Relaxed structures from a DFT study of Ta(NtBu)(NEt2)3 adsorbed on amorphous Al2O3 with 7.2 OH per nm²

They can include metastable forms and reference structures, such as a clean host or a free molecule. Learned potentials proposed many of the starting structures, and made any amorphous part.

A slab (Al72C16H67N4O122Ta), relaxed in r2SCAN+rVV10 with the first 104 atoms held:
282
Lattice="14.9465 0 0 -0.4733 14.8365 0 0 0 36" pbc="T T F"
H 10.179 3.767 5
H 2.469 11.185 5
H 1.038 0.044 5.199
H 8.275 7.462 5.199
H 3.041 3.541 5.731
H 10.277 10.959 5.731
O 0.355 0.411 5.761
O 10.582 3.503 5.829
O 7.592 7.829 5.761
O 2.872 10.921 5.829
H 12.92 3.476 6.071
H 5.21 10.895 6.071
O 3.419 3.941 6.52
O 10.655 11.36 6.52
H 5.532 0.909 6.611
H 12.769 8.327 6.611
O 12.959 4.206 6.703
H 6.51 6.627 6.696
O 5.249 11.624 6.703
H 13.746 14.045 6.696
O 0.907 3.279 6.923
O 9.609 5.759 6.856
O 8.144 10.697 6.923
O 1.899 13.177 6.856
O 2.869 1.349 7.008
O 5.553 1.782 7.013
O 10.105 8.767 7.008
O 12.79 9.2 7.013
O 9.796 0.95 7.106
Al 0.861 1.464 7.097
Al 9.611 2.621 7.104
O 7.967 3.343 7.13
Al 11.228 4.802 7.081
O 2.086 8.368 7.106
Al 8.097 8.883 7.097
Al 1.901 10.039 7.104
O 0.257 10.761 7.13
Al 3.518 12.22 7.081
O 6.423 5.827 7.281
O 13.659 13.245 7.281
Al 8.091 5.105 7.485
Al 0.382 12.523 7.485
Al 4.02 2.601 7.626
O 11.853 6.381 7.639
Al 11.257 10.019 7.626
O 4.143 13.8 7.639
O 14.057 1.818 7.656
O 6.348 9.236 7.656
Al 2.06 4.405 7.78
Al 10.14 7.227 7.85
Al 9.296 11.824 7.78
Al 2.43 14.646 7.85
Al 14.329 3.701 7.858
Al 6.62 11.12 7.858
O 3.364 5.818 8.201
O 10.601 13.236 8.201
Al 6.812 2.434 8.336
O 10.482 3.667 8.326
Al 14.049 9.853 8.336
O 2.772 11.086 8.326
Al 10.332 0.011 8.432
O 1.192 0.202 8.424
Al 2.622 7.429 8.432
O 8.428 7.62 8.424
O 5.396 3.583 8.509
O 0.506 5.039 8.528
Al 5.085 5.312 8.5
O 12.633 11.001 8.509
O 7.743 12.458 8.528
Al 12.322 12.73 8.5
O 2.82 3.28 8.972
O 10.057 10.698 8.972
Al 12.64 7.015 9.114
Al 4.93 14.433 9.114
O 6.635 0.832 9.174
Al 13.199 1.683 9.16
O 8.344 5.219 9.245
O 13.872 8.251 9.174
Al 5.489 9.102 9.16
O 0.634 12.637 9.245
O 11.574 0.961 9.329
O 3.864 8.38 9.329
O 13.266 3.426 9.36
O 5.556 10.844 9.36
O 3.74 0.205 9.503
O 10.977 7.623 9.503
O 8.234 2.634 9.619
O 0.524 10.053 9.619
Al 7.493 6.851 9.739
O 1.411 7.275 9.674
Al -0.216 14.27 9.739
O 8.648 14.694 9.674
Al 9.451 3.925 9.782
Al 1.741 11.344 9.782
O 5.783 6.028 9.955
O 13.02 13.446 9.955
O 13.334 5.786 10.122
O 5.624 13.205 10.122
Al 0.323 5.853 10.183
Al 7.559 13.271 10.183
O 14.385 0.993 10.252
O 6.675 8.411 10.252
Al 7.978 1.094 10.604
Al 0.268 8.512 10.604
Al 2.662 3.556 10.645
Al 9.899 10.974 10.641
Al 12.511 4.327 10.702
Al 4.804 11.747 10.698
O 10.705 4.465 10.954
O 2.999 11.879 10.953
Al 2.935 0.417 11.086
Al 11.05 0.921 11.083
Al 10.179 7.832 11.089
Al 3.34 8.333 11.086
O 1.125 4.38 11.193
O 8.621 6.935 11.21
O 8.363 11.793 11.19
O 0.913 14.343 11.2
O 4.001 4.34 11.516
O 11.241 11.758 11.499
O 9.55 1.703 11.567
O 2.803 2.1 11.57
O 0.145 6.922 11.62
O 1.843 9.119 11.573
O 10.058 9.522 11.578
O 7.386 14.337 11.62
O 12.36 2.048 11.659
Al 5.187 5.751 11.689
O 4.655 9.455 11.669
Al 12.42 13.17 11.687
O 6.643 1.695 11.774
O 13.882 9.117 11.777
Al 13.952 1.242 11.898
Al 6.252 8.656 11.897
O 3.725 6.918 12.071
O 10.96 14.341 12.067
O 11.384 7.199 12.178
O 3.655 14.63 12.2
O 6.648 4.772 12.32
O 13.885 12.187 12.32
O 12.7 4.535 12.512
O 6.234 7.068 12.534
O 4.996 11.945 12.507
O 13.467 14.484 12.527
Al 7.824 6.293 12.712
Al 0.108 13.703 12.693
Al 5.426 0.796 12.792
Al 6.648 3.115 12.831
Al 10.838 4.865 12.812
Al 12.665 8.207 12.786
Al 13.89 10.532 12.839
Al 3.132 12.271 12.806
Al 0.685 3.838 12.873
Al 7.926 11.258 12.87
O 14.481 2.513 12.96
O 6.782 9.927 12.959
Al 10.909 10.846 13.041
Al 3.671 3.441 13.068
Al 9.483 2.06 13.309
O 9.111 5.168 13.35
Al 0.34 6.875 13.324
Al 1.776 9.472 13.317
O 1.408 12.59 13.337
Al 7.584 14.298 13.324
O 5.065 2.461 13.495
Al 12.56 2.796 13.462
O 10.801 3.174 13.534
O 12.303 9.875 13.502
Al 4.853 10.203 13.454
O 3.093 10.592 13.543
H 8.685 4.25 13.66
H 0.989 11.681 13.664
O 8.083 2.943 13.795
O 2.054 3.117 13.79
O 0.11 5.201 13.805
O 0.376 10.358 13.807
O 9.296 10.541 13.789
O 7.352 12.621 13.802
O 1.323 0.057 13.883
O 9.502 0.341 13.878
O 3.952 5.089 13.935
Al 3.502 6.979 13.944
O 13.628 7.217 13.922
O 8.572 7.471 13.92
O 1.784 7.751 13.883
O 11.198 12.502 13.904
Al 10.744 14.403 13.941
O 5.923 14.634 13.913
Al 13.164 5.436 14.096
Al 5.468 12.856 14.086
O 12.324 1.098 14.178
O 4.599 8.514 14.18
O 11.388 5.758 14.34
O 3.693 13.169 14.328
Al 1.528 1.639 14.672
Al 8.772 9.06 14.657
Al 2.208 14.037 14.78
O 13.108 3.797 14.943
H 3.982 5.028 14.908
Al 9.864 6.517 14.864
O 5.414 11.203 14.932
H 11.253 12.422 14.871
H 12.774 0.966 15.023
H 4.865 8.415 15.104
H 13.904 3.39 15.35
H 6.221 10.815 15.335
O 10.272 8.299 15.371
O 2.986 0.886 15.452
O 0.238 2.132 15.734
O 3.578 6.706 15.712
H 14.257 12.497 15.737
O 10.798 14.077 15.696
O 7.58 9.617 15.792
H 10.824 8.573 16.103
O 1.657 13.204 16.242
O 9.174 5.883 16.299
H 2.943 7.148 16.275
H 2.194 12.408 16.337
H 10.331 14.662 16.292
H 13.335 11.123 16.366
H 12.637 12.758 16.414
H 2.985 0.86 16.492
H 9.244 4.956 16.523
C 13.559 12.183 16.516
H 0.307 1.828 16.644
H 3.624 2.997 16.627
H 7.391 9.074 16.56
H 3.557 10.509 16.68
H 13.744 0.063 16.949
H 1.812 10.525 16.993
H 4.766 12.26 17.039
H 2.01 3.329 17.288
C 2.793 10.342 17.445
H 4.446 13.955 17.374
C 3.064 3.202 17.544
H 2.825 9.285 17.723
C 4.509 12.967 17.841
H 5.272 1.612 17.905
H 3.43 4.148 17.95
C 14.175 12.411 17.894
H 0.11 11.758 18.003
C 13.557 14.786 18.007
N 2.726 0.806 18.079
N -0.349 13.781 18.147
H 14.457 0.905 18.329
N 3.201 12.643 18.409
H 6.59 13.216 18.388
H 11.756 13.643 18.44
Ta 1.627 13.945 18.432
C 3.26 2.074 18.571
H 12.087 0.536 18.727
C 3.028 11.222 18.682
H 13.472 12.071 18.669
C 4.765 1.914 18.825
C 12.289 14.518 18.813
C 5.637 12.98 18.87
H 5.205 2.855 19.166
H 3.908 10.831 19.214
H 2.187 11.101 19.375
H 5.747 12.011 19.361
H 4.946 1.151 19.584
H 5.448 13.729 19.641
H 1.48 2.606 19.687
C 2.55 2.472 19.867
H 12.514 14.369 19.869
H 2.954 3.409 20.258
N 1.437 13.812 20.427
H 2.668 1.696 20.623
H 14.402 13.192 20.625
H 3.43 14.387 20.689
H 14.83 0.838 20.776
H 3.464 11.977 21.142
C 0.21 13.715 21.214
C 2.618 13.959 21.281
C 0.13 0.232 21.649
C 3.106 12.659 21.91
H 0.394 13.099 22.104
H 2.404 14.69 22.074
H 0.854 0.789 22.247
H 14.173 0.106 22.251
H 2.313 12.161 22.471
H 3.928 12.858 22.601

A slab (Al72C16H67N4O122Ta), relaxed in r2SCAN+rVV10 with the first 104 atoms held:
282
Lattice="14.9465 0 0 -0.4733 14.8365 0 0 0 36" pbc="T T F"
H 10.179 3.767 5
H 2.469 11.185 5
H 1.038 0.044 5.199
H 8.275 7.462 5.199
H 3.041 3.541 5.731
H 10.277 10.959 5.731
O 0.355 0.411 5.761
O 10.582 3.503 5.829
O 7.592 7.829 5.761
O 2.872 10.921 5.829
H 12.92 3.476 6.071
H 5.21 10.895 6.071
O 3.419 3.941 6.52
O 10.655 11.36 6.52
H 5.532 0.909 6.611
H 12.769 8.327 6.611
O 12.959 4.206 6.703
H 6.51 6.627 6.696
O 5.249 11.624 6.703
H 13.746 14.045 6.696
O 0.907 3.279 6.923
O 9.609 5.759 6.856
O 8.144 10.697 6.923
O 1.899 13.177 6.856
O 2.869 1.349 7.008
O 5.553 1.782 7.013
O 10.105 8.767 7.008
O 12.79 9.2 7.013
O 9.796 0.95 7.106
Al 0.861 1.464 7.097
Al 9.611 2.621 7.104
O 7.967 3.343 7.13
Al 11.228 4.802 7.081
O 2.086 8.368 7.106
Al 8.097 8.883 7.097
Al 1.901 10.039 7.104
O 0.257 10.761 7.13
Al 3.518 12.22 7.081
O 6.423 5.827 7.281
O 13.659 13.245 7.281
Al 8.091 5.105 7.485
Al 0.382 12.523 7.485
Al 4.02 2.601 7.626
O 11.853 6.381 7.639
Al 11.257 10.019 7.626
O 4.143 13.8 7.639
O 14.057 1.818 7.656
O 6.348 9.236 7.656
Al 2.06 4.405 7.78
Al 10.14 7.227 7.85
Al 9.296 11.824 7.78
Al 2.43 14.646 7.85
Al 14.329 3.701 7.858
Al 6.62 11.12 7.858
O 3.364 5.818 8.201
O 10.601 13.236 8.201
Al 6.812 2.434 8.336
O 10.482 3.667 8.326
Al 14.049 9.853 8.336
O 2.772 11.086 8.326
Al 10.332 0.011 8.432
O 1.192 0.202 8.424
Al 2.622 7.429 8.432
O 8.428 7.62 8.424
O 5.396 3.583 8.509
O 0.506 5.039 8.528
Al 5.085 5.312 8.5
O 12.633 11.001 8.509
O 7.743 12.458 8.528
Al 12.322 12.73 8.5
O 2.82 3.28 8.972
O 10.057 10.698 8.972
Al 12.64 7.015 9.114
Al 4.93 14.433 9.114
O 6.635 0.832 9.174
Al 13.199 1.683 9.16
O 8.344 5.219 9.245
O 13.872 8.251 9.174
Al 5.489 9.102 9.16
O 0.634 12.637 9.245
O 11.574 0.961 9.329
O 3.864 8.38 9.329
O 13.266 3.426 9.36
O 5.556 10.844 9.36
O 3.74 0.205 9.503
O 10.977 7.623 9.503
O 8.234 2.634 9.619
O 0.524 10.053 9.619
Al 7.493 6.851 9.739
O 1.411 7.275 9.674
Al -0.216 14.27 9.739
O 8.648 14.694 9.674
Al 9.451 3.925 9.782
Al 1.741 11.344 9.782
O 5.783 6.028 9.955
O 13.02 13.446 9.955
O 13.334 5.786 10.122
O 5.624 13.205 10.122
Al 0.323 5.853 10.183
Al 7.559 13.271 10.183
O 14.385 0.993 10.252
O 6.675 8.411 10.252
Al 7.978 1.094 10.604
Al 0.268 8.512 10.604
Al 2.669 3.563 10.642
Al 9.896 10.97 10.643
Al 12.51 4.327 10.701
Al 4.803 11.747 10.704
O 3.003 11.88 10.948
O 10.703 4.469 10.953
Al 2.943 0.416 11.091
Al 11.051 0.913 11.079
Al 10.175 7.829 11.086
Al 3.344 8.343 11.084
O 1.136 4.372 11.207
O 8.617 6.934 11.221
O 8.358 11.796 11.189
O 0.912 14.363 11.202
O 4.014 4.338 11.508
O 11.235 11.758 11.505
O 9.553 1.701 11.555
O 2.839 2.112 11.586
O 0.148 6.919 11.62
O 1.842 9.118 11.57
O 10.046 9.515 11.575
O 7.38 14.341 11.617
O 12.354 2.044 11.656
Al 5.189 5.753 11.68
O 4.657 9.468 11.666
Al 12.428 13.167 11.69
O 6.628 1.694 11.762
O 13.87 9.111 11.765
Al 13.949 1.24 11.896
Al 6.248 8.66 11.9
O 3.735 6.924 12.063
O 10.969 14.337 12.065
O 11.374 7.191 12.182
O 3.671 14.606 12.178
O 6.639 4.774 12.329
O 13.875 12.184 12.324
O 12.698 4.539 12.509
O 6.236 7.071 12.541
O 4.992 11.957 12.521
O 13.479 14.487 12.537
Al 7.824 6.295 12.728
Al 0.126 13.717 12.707
Al 5.423 0.785 12.784
Al 6.64 3.111 12.818
Al 10.838 4.878 12.81
Al 12.661 8.203 12.781
Al 13.884 10.526 12.832
Al 3.13 12.298 12.81
O 14.463 2.523 12.946
Al 0.691 3.821 12.89
Al 7.916 11.267 12.869
Al 3.647 3.399 13.038
O 6.784 9.925 12.971
Al 10.911 10.857 13.05
Al 9.49 2.057 13.292
Al 0.345 6.872 13.323
Al 1.773 9.477 13.313
O 1.397 12.561 13.279
Al 7.575 14.296 13.319
O 9.11 5.167 13.357
O 5.061 2.454 13.502
Al 12.557 2.798 13.451
O 10.797 3.182 13.53
O 12.297 9.869 13.498
Al 4.844 10.217 13.464
O 3.088 10.599 13.538
H 0.983 11.675 13.618
H 8.692 4.254 13.653
O 8.079 2.922 13.771
O 2.046 3.07 13.819
O 0.118 5.196 13.81
O 0.358 10.326 13.807
O 9.291 10.554 13.781
O 7.344 12.624 13.806
O 1.376 0.039 13.908
O 9.503 0.334 13.856
O 3.836 5.071 13.914
Al 3.495 6.98 13.931
O 13.631 7.213 13.915
O 1.79 7.751 13.88
O 11.205 12.505 13.919
Al 10.741 14.399 13.936
O 5.917 14.637 13.914
O 8.566 7.457 13.966
Al 13.173 5.433 14.09
Al 5.45 12.864 14.114
O 12.308 1.101 14.171
O 4.597 8.516 14.174
O 11.401 5.761 14.339
O 3.67 13.184 14.354
Al 8.769 9.076 14.65
Al 1.55 1.597 14.724
O 13.105 3.795 14.94
H 3.796 4.997 14.884
Al 9.912 6.558 14.887
O 5.398 11.211 14.948
H 11.25 12.443 14.889
Al 2.163 13.956 14.92
H 12.713 0.973 15.037
H 6.096 4.966 14.976
H 4.92 8.403 15.076
H 13.901 3.386 15.341
O 10.304 8.352 15.328
H 6.203 10.835 15.36
O 2.957 0.833 15.569
O 0.232 2.122 15.742
O 3.579 6.699 15.707
O 10.782 14.089 15.695
O 7.587 9.622 15.8
H 8.121 0.555 15.926
H 7.387 4.231 15.942
H 7.128 1.976 15.987
C 6.456 4.793 15.993
H 10.916 8.666 15.994
H 9.538 2.566 16.206
O 1.373 13.13 16.207
H 5.149 3.106 16.292
H 2.988 7.213 16.257
H 1.402 12.175 16.253
H 10.304 14.674 16.282
H 6.682 5.766 16.428
O 9.355 5.941 16.39
H 7.649 13.315 16.44
H 3.337 1.036 16.503
H 0.049 1.611 16.532
C 7.779 1.347 16.599
H 7.461 9.128 16.611
H 9.617 5.062 16.664
C 5.398 4.059 16.798
H 4.473 4.651 16.799
C 8.984 2.166 17.062
H 6.056 12.947 17.145
C 7.098 13.182 17.375
H 3.858 13.626 17.474
H 2.952 3.258 17.618
N 7.013 0.76 17.696
H 9.676 1.569 17.66
H 8.652 3.005 17.681
H 1.681 2.087 17.888
H 7.538 12.315 17.873
N 3.621 1.33 18.111
H 4.9 6.425 18.075
N 5.791 3.761 18.181
H 1.681 14.659 18.161
C 2.651 2.431 18.27
C 7.179 14.416 18.271
C 3.59 13.769 18.522
H 8.234 14.624 18.503
Ta 5.591 1.856 18.577
H 7.112 5.346 18.571
C 3.088 0.081 18.679
H 3.143 12.84 18.878
C 6.187 4.915 18.979
C 5.116 5.997 19.056
H 4.504 13.939 19.1
H 6.699 14.2 19.228
H 4.185 5.591 19.459
H 2.853 0.211 19.743
C 2.464 2.958 19.689
H 1.734 3.77 19.691
H 5.449 6.803 19.711
H 6.419 4.542 19.977
H 3.405 3.34 20.091
N 5.82 1.671 20.326
H 2.101 2.183 20.366
H 7.993 0.557 21.418
H 5.353 14.09 21.507
C 6.021 1.405 21.72
H 7.996 2.297 21.732
H 4.307 0.086 21.868
C 7.527 1.35 22.006
C 5.376 0.062 22.086
H 4.306 2.574 22.349
H 5.82 3.488 22.286
C 5.378 2.524 22.548
H 7.717 1.159 23.065
H 5.038 14.679 23.147
H 5.527 2.353 23.616

A slab (Al72C16H67N4O122Ta), relaxed in r2SCAN+rVV10 with the first 104 atoms held:
282
Lattice="14.9465 0 0 -0.4733 14.8365 0 0 0 36" pbc="T T F"
H 10.179 3.767 5
H 2.469 11.185 5
H 1.038 0.044 5.199
H 8.275 7.462 5.199
H 3.041 3.541 5.731
H 10.277 10.959 5.731
O 0.355 0.411 5.761
O 10.582 3.503 5.829
O 7.592 7.829 5.761
O 2.872 10.921 5.829
H 12.92 3.476 6.071
H 5.21 10.895 6.071
O 3.419 3.941 6.52
O 10.655 11.36 6.52
H 5.532 0.909 6.611
H 12.769 8.327 6.611
O 12.959 4.206 6.703
H 6.51 6.627 6.696
O 5.249 11.624 6.703
H 13.746 14.045 6.696
O 0.907 3.279 6.923
O 9.609 5.759 6.856
O 8.144 10.697 6.923
O 1.899 13.177 6.856
O 2.869 1.349 7.008
O 5.553 1.782 7.013
O 10.105 8.767 7.008
O 12.79 9.2 7.013
O 9.796 0.95 7.106
Al 0.861 1.464 7.097
Al 9.611 2.621 7.104
O 7.967 3.343 7.13
Al 11.228 4.802 7.081
O 2.086 8.368 7.106
Al 8.097 8.883 7.097
Al 1.901 10.039 7.104
O 0.257 10.761 7.13
Al 3.518 12.22 7.081
O 6.423 5.827 7.281
O 13.659 13.245 7.281
Al 8.091 5.105 7.485
Al 0.382 12.523 7.485
Al 4.02 2.601 7.626
O 11.853 6.381 7.639
Al 11.257 10.019 7.626
O 4.143 13.8 7.639
O 14.057 1.818 7.656
O 6.348 9.236 7.656
Al 2.06 4.405 7.78
Al 10.14 7.227 7.85
Al 9.296 11.824 7.78
Al 2.43 14.646 7.85
Al 14.329 3.701 7.858
Al 6.62 11.12 7.858
O 3.364 5.818 8.201
O 10.601 13.236 8.201
Al 6.812 2.434 8.336
O 10.482 3.667 8.326
Al 14.049 9.853 8.336
O 2.772 11.086 8.326
Al 10.332 0.011 8.432
O 1.192 0.202 8.424
Al 2.622 7.429 8.432
O 8.428 7.62 8.424
O 5.396 3.583 8.509
O 0.506 5.039 8.528
Al 5.085 5.312 8.5
O 12.633 11.001 8.509
O 7.743 12.458 8.528
Al 12.322 12.73 8.5
O 2.82 3.28 8.972
O 10.057 10.698 8.972
Al 12.64 7.015 9.114
Al 4.93 14.433 9.114
O 6.635 0.832 9.174
Al 13.199 1.683 9.16
O 8.344 5.219 9.245
O 13.872 8.251 9.174
Al 5.489 9.102 9.16
O 0.634 12.637 9.245
O 11.574 0.961 9.329
O 3.864 8.38 9.329
O 13.266 3.426 9.36
O 5.556 10.844 9.36
O 3.74 0.205 9.503
O 10.977 7.623 9.503
O 8.234 2.634 9.619
O 0.524 10.053 9.619
Al 7.493 6.851 9.739
O 1.411 7.275 9.674
Al -0.216 14.27 9.739
O 8.648 14.694 9.674
Al 9.451 3.925 9.782
Al 1.741 11.344 9.782
O 5.783 6.028 9.955
O 13.02 13.446 9.955
O 13.334 5.786 10.122
O 5.624 13.205 10.122
Al 0.323 5.853 10.183
Al 7.559 13.271 10.183
O 14.385 0.993 10.252
O 6.675 8.411 10.252
Al 7.978 1.094 10.604
Al 0.268 8.512 10.604
Al 2.653 3.56 10.638
Al 9.9 10.972 10.644
Al 12.512 4.328 10.702
Al 4.802 11.747 10.7
O 10.706 4.465 10.953
O 2.999 11.881 10.95
Al 2.939 0.418 11.087
Al 11.052 0.918 11.084
Al 10.176 7.829 11.088
Al 3.338 8.341 11.083
O 1.122 4.376 11.199
O 8.619 6.934 11.211
O 8.362 11.793 11.194
O 0.91 14.36 11.209
O 3.997 4.346 11.489
O 11.239 11.759 11.508
O 9.552 1.698 11.569
O 2.816 2.108 11.575
O 0.146 6.921 11.622
O 1.839 9.121 11.57
O 10.055 9.517 11.577
O 7.386 14.335 11.622
O 12.361 2.044 11.665
Al 5.182 5.753 11.688
O 4.652 9.464 11.665
Al 12.429 13.17 11.692
O 6.646 1.692 11.756
O 13.871 9.114 11.769
Al 13.958 1.245 11.898
Al 6.245 8.659 11.897
O 3.723 6.924 12.064
O 10.967 14.34 12.069
O 11.376 7.187 12.181
O 3.673 14.611 12.169
O 6.65 4.773 12.311
O 13.876 12.19 12.334
O 12.697 4.539 12.513
O 6.229 7.07 12.535
O 4.992 11.951 12.512
O 13.478 14.493 12.54
Al 7.819 6.294 12.71
Al 0.124 13.726 12.72
Al 5.43 0.783 12.765
Al 6.651 3.113 12.806
Al 10.84 4.877 12.809
Al 12.659 8.203 12.783
Al 13.883 10.528 12.835
Al 3.126 12.291 12.807
Al 0.686 3.835 12.884
Al 7.92 11.259 12.873
O 14.475 2.52 12.958
Al 3.665 3.429 13.027
O 6.778 9.926 12.965
Al 10.908 10.853 13.052
Al 9.485 2.059 13.309
O 9.109 5.169 13.344
Al 0.341 6.875 13.327
Al 1.772 9.475 13.314
O 1.397 12.576 13.309
Al 7.58 14.294 13.325
O 5.059 2.454 13.451
Al 12.556 2.795 13.46
O 10.795 3.184 13.534
O 12.295 9.868 13.502
Al 4.844 10.213 13.457
O 3.086 10.598 13.538
H 0.981 11.68 13.633
H 8.69 4.261 13.656
O 8.072 2.929 13.789
O 2.064 3.117 13.799
O 0.11 5.201 13.811
O 0.362 10.337 13.807
O 9.291 10.539 13.792
O 7.348 12.62 13.811
O 1.371 0.059 13.929
O 9.495 0.337 13.884
O 3.982 5.083 13.893
Al 3.505 6.977 13.935
O 13.625 7.215 13.919
O 8.562 7.466 13.928
O 1.79 7.75 13.882
O 11.188 12.503 13.921
Al 10.739 14.402 13.939
O 5.919 14.637 13.909
Al 13.163 5.436 14.098
Al 5.456 12.858 14.095
O 12.3 1.101 14.181
O 4.596 8.518 14.177
O 11.385 5.757 14.35
O 3.682 13.183 14.334
Al 1.579 1.639 14.706
Al 8.765 9.058 14.657
O 13.11 3.793 14.945
H 4.051 5.012 14.862
Al 9.856 6.511 14.869
O 5.401 11.209 14.94
H 11.211 12.455 14.894
Al 2.196 13.985 14.896
H 12.576 1.008 15.102
H 4.953 8.393 15.065
H 13.918 3.404 15.343
H 6.204 10.821 15.347
O 10.259 8.292 15.378
O 3.025 0.877 15.49
H 5.652 2.511 15.599
O 3.59 6.656 15.692
O 10.809 14.109 15.706
O 0.336 2.202 15.788
O 7.573 9.611 15.798
H 10.851 8.583 16.071
H 3.605 1.226 16.245
H 3.633 3.522 16.238
H 6.068 0.966 16.295
O 9.143 5.853 16.285
H 3.057 7.181 16.288
H 1.469 12.24 16.288
O 1.495 13.196 16.26
H 10.149 14.518 16.265
C 5.861 2.01 16.547
H 7.918 2.614 16.463
H 9.27 4.938 16.531
H 0.176 1.706 16.593
H 7.411 9.078 16.578
H 5.193 13.368 16.685
H 7.4 12.917 17.073
H 7.648 14.671 17.129
C 7.097 2.632 17.185
C 4.009 3.388 17.267
N 4.626 2.06 17.366
H 4.757 4.176 17.422
H 3.992 11.324 17.432
H 6.927 3.674 17.464
H 3.681 13.706 17.486
C 4.7 13.338 17.671
C 7.669 13.753 17.724
H 1.91 14.752 18.023
H 7.4 2.088 18.082
H 2.086 2.832 18.092
H 2.402 4.571 18.053
C 4.603 11.891 18.135
H 8.694 13.578 18.057
C 2.857 3.594 18.229
H 5.586 11.416 18.176
N 5.377 14.247 18.589
H 0.324 13.076 18.697
H 1.115 0.693 18.935
C 6.742 13.872 18.934
C 1.97 0.005 19.034
Ta 4.756 0.974 19.124
H 4.153 11.838 19.128
H 3.198 3.554 19.267
H 6.753 12.923 19.488
C 0.995 13.469 19.46
H 1.833 12.777 19.57
H 7.122 14.637 19.614
N 2.977 0.595 19.915
H 7.587 3.677 19.949
N 5.647 1.838 20.392
H 0.458 13.509 20.409
H 8.293 2.223 20.67
H 5.321 4.482 20.674
H 1.541 2.704 20.939
C 7.673 3.1 20.87
H 0.437 1.323 20.973
C 2.536 0.811 21.291
C 1.339 1.745 21.421
C 6.288 2.672 21.369
H 8.177 3.716 21.619
C 5.425 3.918 21.604
H 3.384 1.227 21.835
H 1.825 14.687 21.767
H 4.428 3.629 21.944
H 5.875 4.569 22.357
H 7.029 0.986 22.51
H 1.124 1.929 22.475
C 6.434 1.886 22.677
H 5.455 1.582 23.05
H 6.924 2.493 23.442
